Relaxed structures: F-43m AlP(110) on I-43d Bi4Ge3O12(110)

4 cells of AlP(110) on 1 of Bi4Ge3O12(110), with [1-11] along [1-1-1]; the film is strained by −4.2% and −4.2% in the plane and +2.9% along its normal. The learned potential PET-MAD placed the film on the substrate, for up to three pairs of terminations. DFT then relaxed up to 6 Å on each side of the interface, with the rest of the substrate held and the rest of the film rigid, and the same atoms of each slab alone.

The interface (40 Al, 20 Bi, 15 Ge, 60 O and 40 P atoms), relaxed in r2SCAN+rVV10:
175
Lattice="9.0655 0 0 -3.0218 8.5471 0 0 0 50.4" pbc="T T F"
Bi 5.073 5.189 6.596
O -1.287 8.081 6.569
O -0.347 1.881 6.815
O 3.769 3.574 6.794
O 3.972 7.096 7.081
Bi 0.608 7.351 7.202
O 4.489 0.717 7.468
Ge -0.754 3.341 7.526
O 6.662 3.804 7.553
Ge 3.784 2.236 7.936
O 0.282 4.64 7.918
Bi 0.719 0.427 8.125
O 2.104 2.038 8.433
O 4.859 5.429 8.709
Ge 3.72 6.842 8.799
O 2.05 6.434 9.072
O -0.496 7.616 9.054
O 4.614 2.66 9.45
Bi 1.54 4.257 9.713
O -0.164 2.74 9.964
Bi 6.154 4.168 9.967
O 4.165 7.857 10.146
Ge -0.712 6.901 10.636
O 6.664 6.498 10.821
Bi 5.021 0.708 10.904
O 0.082 5.369 10.913
O 6.562 2.21 11.305
O 4.602 4.797 11.336
Ge -0.755 2.137 11.521
O -0.094 8.079 11.761
O -0.094 0.56 11.921
Bi 5.039 7.126 12.131
O 2.07 4.037 12.161
O 3.974 1.998 12.331
Ge 3.777 3.739 12.446
O 2.927 8.455 12.731
O -0.559 3.107 12.971
Bi 2.017 0.704 13.371
Bi 0.507 4.978 13.371
O -2.07 7.381 13.772
O 4.438 4.181 14.012
Ge 2.266 8.013 14.297
O 2.463 6.272 14.412
Bi 6.55 2.853 14.612
O 0.559 8.31 14.581
O -1.605 4.833 14.822
O 1.416 3.806 14.981
Ge -2.266 6.41 15.222
O 6.138 0.467 15.462
O 5.092 6.508 15.622
Bi 3.528 4.99 15.832
O 1.605 1.161 15.862
O 8.114 2.276 16.032
Ge 0.755 2.671 16.147
O 5.485 3.441 16.432
O -1.417 6.919 16.672
Bi 3.013 0 17.072
Bi 7.546 0 17.072
O 3.116 6.919 17.473
O 0.952 3.441 17.713
Ge 5.288 2.671 17.998
O 3.581 2.276 18.113
O 6.138 1.161 18.282
Bi -1.004 4.99 18.313
O 0.559 6.508 18.523
O 1.605 0.467 18.683
Ge 2.252 6.425 18.94
O 5.925 3.928 19.045
O 2.974 4.858 19.275
Bi 2.058 2.891 19.528
O 5.126 8.168 19.733
O -1.994 6.255 19.789
Ge -2.203 7.994 19.884
O 0.043 4.313 20.1
O 2.372 7.329 20.439
Bi 5.06 5.008 20.684
Bi 6.554 0.529 20.934
O 4.073 3.101 20.997
O -0.496 1.935 21.512
Ge -0.761 3.672 21.479
O -1.54 8.336 21.525
O 6.556 3.758 21.677
O 4.3 0.687 22.341
Bi 0.241 7.401 22.437
Ge 3.72 2.348 22.527
O 1.986 2.442 22.477
O 4.238 8.058 22.742
O -0.377 4.559 22.948
Bi 0.589 1.132 23.268
O 5.516 5.702 23.265
O 4.429 3.173 23.891
Ge 4.244 6.772 23.94
Bi 6.807 4.164 24.035
O -0.872 8.157 24.124
O 2.659 6.021 24.232
Al 1.705 5.235 25.509
P 5.037 0.627 25.585
Al 4.085 2.726 25.584
P 1.801 2.91 25.617
Al -1.376 7.555 25.709
P -0.68 5.406 25.837
P 5.297 7.535 25.849
Al 7.108 0.878 26.337
P 5.123 4.077 27.459
Al 7.448 4.35 27.721
P 2.149 6.237 27.667
Al 4.448 6.284 27.732
Al 1.44 8.45 27.726
Al 1.423 2.175 27.754
P -0.877 8.529 27.771
P 8.169 2.152 27.89
Al 4.488 3.193 29.636
P 5.137 0.966 29.721
P -0.889 5.272 29.742
Al 1.436 5.308 29.7
P 5.161 7.354 29.705
Al -1.595 7.462 29.724
Al 7.429 1.001 29.785
P 2.174 3.132 29.751
P 8.186 2.046 31.717
Al 1.423 2.098 31.718
P 5.164 4.183 31.717
Al 7.466 4.235 31.718
P 2.142 6.32 31.717
Al 4.445 6.371 31.718
P -0.88 8.457 31.717
Al 1.423 8.508 31.718
P 5.164 0.978 33.704
Al 7.466 1.03 33.705
P 2.142 3.115 33.704
Al 4.445 3.166 33.705
P -0.88 5.251 33.704
Al 1.423 5.303 33.705
Al -1.599 7.44 33.705
P 5.164 7.388 33.704
P 8.186 2.046 35.691
Al 1.423 2.098 35.691
P 5.164 4.183 35.691
Al 7.466 4.235 35.691
P 2.142 6.32 35.691
Al 4.445 6.371 35.691
P -0.88 8.457 35.691
Al 1.423 8.508 35.691
P 5.164 0.978 37.678
Al 7.466 1.03 37.678
P 2.142 3.115 37.678
Al 4.445 3.166 37.678
P -0.88 5.251 37.678
Al 1.423 5.303 37.678
Al -1.599 7.44 37.678
P 5.164 7.388 37.678
Al 1.409 2.08 39.631
Al 7.453 4.217 39.631
Al 4.431 6.354 39.631
Al 1.409 8.49 39.631
P 8.168 2.024 39.685
P 5.146 4.161 39.685
P 2.124 6.297 39.685
P -0.897 8.434 39.685
P 5.166 0.98 41.605
P 2.144 3.117 41.605
P -0.878 5.254 41.605
P 5.166 7.391 41.605
Al 7.475 1.039 41.743
Al 4.453 3.176 41.743
Al 1.431 5.313 41.743
Al -1.591 7.449 41.743
Al 1.184 1.762 43.209
Al 7.227 3.899 43.209
Al 4.205 6.036 43.209
Al 1.184 8.173 43.209
P 8.081 1.901 43.859
P 5.059 4.038 43.859
P 2.037 6.175 43.859
P -0.984 8.312 43.859

The strained slab of F-43m AlP(110) alone (40 Al and 40 P atoms), relaxed in r2SCAN+rVV10:
80
Lattice="9.0655 0 0 -3.0218 8.5471 0 0 0 32" pbc="T T F"
P 5.053 0.832 6.812
P 2.031 2.969 6.812
P -0.991 5.105 6.812
P 5.053 7.242 6.812
Al 7.232 0.709 7.45
Al 4.21 2.845 7.45
Al 1.188 4.982 7.45
Al -1.834 7.119 7.45
Al 1.429 2.116 8.932
Al 7.473 4.253 8.932
Al 4.45 6.39 8.932
Al 1.429 8.527 8.932
P 8.182 2.052 9.069
P 5.16 4.188 9.069
P 2.139 6.325 9.069
P -0.883 8.462 9.069
P 5.14 0.954 10.996
P 2.118 3.091 10.996
P -0.904 5.228 10.996
P 5.139 7.364 10.996
Al 7.452 1.019 11.052
Al 4.43 3.155 11.052
Al 1.408 5.292 11.052
Al -1.614 7.429 11.052
P 8.18 2.049 13.018
Al 1.417 2.101 13.018
P 5.159 4.186 13.018
Al 7.461 4.237 13.018
P 2.137 6.322 13.018
Al 4.439 6.374 13.018
P -0.885 8.459 13.018
Al 1.417 8.511 13.018
P 5.159 0.981 15.005
Al 7.461 1.032 15.005
P 2.137 3.117 15.005
Al 4.439 3.169 15.005
P -0.885 5.254 15.005
Al 1.417 5.306 15.005
Al -1.604 7.442 15.005
P 5.159 7.391 15.005
P 8.18 2.049 16.991
Al 1.417 2.101 16.992
P 5.159 4.186 16.991
Al 7.461 4.237 16.992
P 2.137 6.322 16.991
Al 4.439 6.374 16.992
P -0.885 8.459 16.991
Al 1.417 8.511 16.992
P 5.159 0.981 18.978
Al 7.461 1.032 18.979
P 2.137 3.117 18.978
Al 4.439 3.169 18.979
P -0.885 5.254 18.978
Al 1.417 5.306 18.979
Al -1.604 7.442 18.979
P 5.159 7.391 18.978
Al 1.404 2.083 20.932
Al 7.448 4.219 20.932
Al 4.426 6.356 20.932
Al 1.404 8.493 20.932
P 8.163 2.026 20.986
P 5.141 4.163 20.986
P 2.119 6.3 20.986
P -0.903 8.437 20.986
P 5.16 0.983 22.905
P 2.139 3.12 22.905
P -0.883 5.256 22.905
P 5.16 7.393 22.905
Al 7.47 1.042 23.044
Al 4.448 3.179 23.044
Al 1.426 5.315 23.044
Al -1.596 7.452 23.044
Al 1.178 1.765 24.509
Al 7.222 3.902 24.509
Al 4.2 6.039 24.509
Al 1.178 8.175 24.509
P 8.076 1.904 25.16
P 5.054 4.041 25.16
P 2.032 6.178 25.16
P -0.99 8.314 25.16

The interface (40 Al, 20 Bi, 15 Ge, 60 O and 40 P atoms), relaxed in r2SCAN+rVV10:
175
Lattice="9.0655 0 0 -3.0218 8.5471 0 0 0 51.2" pbc="T T F"
O -0.522 5.05 6.572
Bi 6.123 1.476 7.112
O 4.325 2.734 7.085
O -0.042 2.118 7.457
Ge -0.662 3.753 7.68
Bi 0.481 6.662 8.002
O 6.802 3.193 8.25
O 4.332 8.471 8.388
O 4.68 0.608 8.506
Ge 3.792 2.171 8.633
O 0.114 4.721 9.007
O 2.119 2.22 9.053
O 5.021 5.793 9.113
Bi 0.384 0.941 9.168
O 2.286 6.306 9.174
Ge 3.891 7.072 9.377
O -0.602 7.506 9.666
O 4.424 2.897 10.108
Bi 5.996 4.375 10.338
Bi 1.683 4.272 10.493
O 0.12 2.567 10.749
O 3.914 7.711 11.03
Ge -0.724 6.911 11.328
Bi 5.073 0.734 11.622
O 0.231 5.469 11.65
O 6.667 6.494 11.563
O 6.624 2.236 11.818
O 4.579 4.805 12.019
Ge -0.755 2.137 12.235
O -0.094 8.079 12.476
O -0.094 0.56 12.635
Bi 5.039 7.126 12.845
O 2.07 4.037 12.876
O 3.974 1.998 13.045
Ge 3.777 3.739 13.161
O 2.927 8.455 13.446
O -0.559 3.107 13.685
Bi 2.017 0.704 14.086
Bi 0.507 4.978 14.086
O -2.07 7.381 14.486
O 4.438 4.181 14.726
Ge 2.266 8.013 15.011
O 2.463 6.272 15.127
Bi 6.55 2.853 15.326
O 0.559 8.31 15.296
O -1.605 4.833 15.536
O 1.416 3.806 15.696
Ge -2.266 6.41 15.936
O 6.138 0.467 16.177
O 5.092 6.508 16.336
Bi 3.528 4.99 16.546
O 1.605 1.161 16.577
O 8.114 2.276 16.746
Ge 0.755 2.671 16.862
O 5.485 3.441 17.146
O -1.417 6.919 17.386
Bi 3.013 0 17.787
Bi 7.546 0 17.787
O 3.116 6.919 18.187
O 0.952 3.441 18.427
Ge 5.288 2.671 18.712
O 3.581 2.276 18.828
O 6.138 1.161 18.997
Bi -1.004 4.99 19.027
O 0.559 6.508 19.237
O 1.605 0.467 19.397
Ge 2.262 6.422 19.631
O 5.929 3.749 19.934
O 2.917 4.865 20.077
O 8.194 0.027 20.239
O 6.733 6.265 20.163
Bi 2.01 2.88 20.254
Ge -2.253 7.976 20.525
O -0.089 4.255 20.925
O 2.32 7.514 21.016
Bi 6.623 0.865 21.467
Bi 5.109 4.971 21.523
O 4.075 3.142 22.116
O -1.424 8.078 22.063
Ge -0.756 3.872 22.537
Bi 0.736 7.125 22.635
O -0.725 2.095 22.675
O 6.643 4.264 22.717
O 4.618 7.992 22.722
O 4.498 0.55 23.062
O 1.902 2.076 23.131
Ge 3.634 2.033 23.388
O 2.722 6.172 23.616
O 0.155 4.864 23.66
Bi 0.457 0.645 23.833
Ge 4.003 7.271 24.205
O 5.502 6.592 24.81
Bi 2.046 4.413 24.866
O 3.676 2.547 25.095
O 6.506 0.061 25.173
P 0.261 7.944 26.163
P 6.28 3.635 26.252
P 0.554 1.891 26.395
Al 5.544 5.811 26.399
Al 2.924 1.654 26.489
Al 2.553 8.139 26.579
P 3.208 5.881 26.779
Al -0.684 3.723 26.965
P 6.351 7.024 28.318
Al -0.395 7.167 28.319
Al 8.741 0.709 28.365
Al 5.722 2.896 28.422
P 6.413 0.677 28.482
P 3.424 2.682 28.534
P 0.3 4.966 28.614
Al 2.602 4.823 28.703
P 0.341 1.671 30.437
Al 5.713 6.078 30.422
P 0.33 8.059 30.419
Al 2.658 1.699 30.509
Al -0.419 3.86 30.542
P 6.358 3.856 30.479
P 3.4 5.999 30.537
Al 2.648 8.189 30.462
P 6.391 0.632 32.472
Al 8.694 0.684 32.472
P 3.369 2.769 32.472
Al 5.672 2.821 32.472
P 0.347 4.906 32.472
Al 2.65 4.957 32.472
P 6.391 7.043 32.472
Al -0.372 7.094 32.472
P 0.347 1.7 34.459
Al 2.65 1.752 34.459
P 6.391 3.837 34.459
Al -0.372 3.889 34.459
P 3.369 5.974 34.459
Al 5.672 6.026 34.459
P 0.347 8.111 34.459
Al 2.65 8.163 34.459
P 6.391 0.632 36.446
Al 8.694 0.684 36.446
P 3.369 2.769 36.446
Al 5.672 2.821 36.446
P 0.347 4.906 36.446
Al 2.65 4.957 36.446
P 6.391 7.043 36.446
Al -0.372 7.094 36.446
P 0.347 1.7 38.432
Al 2.65 1.752 38.433
P 6.391 3.837 38.432
Al -0.372 3.889 38.433
P 3.369 5.974 38.432
Al 5.672 6.026 38.433
P 0.347 8.111 38.432
Al 2.65 8.163 38.433
P 6.373 0.61 40.44
Al 8.681 0.666 40.386
P 3.352 2.747 40.44
Al 5.659 2.803 40.386
P 0.33 4.883 40.44
Al 2.637 4.939 40.386
P 6.373 7.02 40.44
Al -0.385 7.076 40.386
P 0.35 1.703 42.359
P 6.393 3.84 42.359
P 3.371 5.976 42.359
P 0.349 8.113 42.359
Al 2.659 1.762 42.498
Al -0.363 3.899 42.498
Al 5.681 6.035 42.498
Al 2.659 8.172 42.498
Al 8.455 0.348 43.963
Al 5.433 2.485 43.963
Al 2.411 4.622 43.963
Al -0.611 6.759 43.963
P 6.287 0.487 44.614
P 3.265 2.624 44.614
P 0.243 4.761 44.614
P 6.287 6.898 44.614
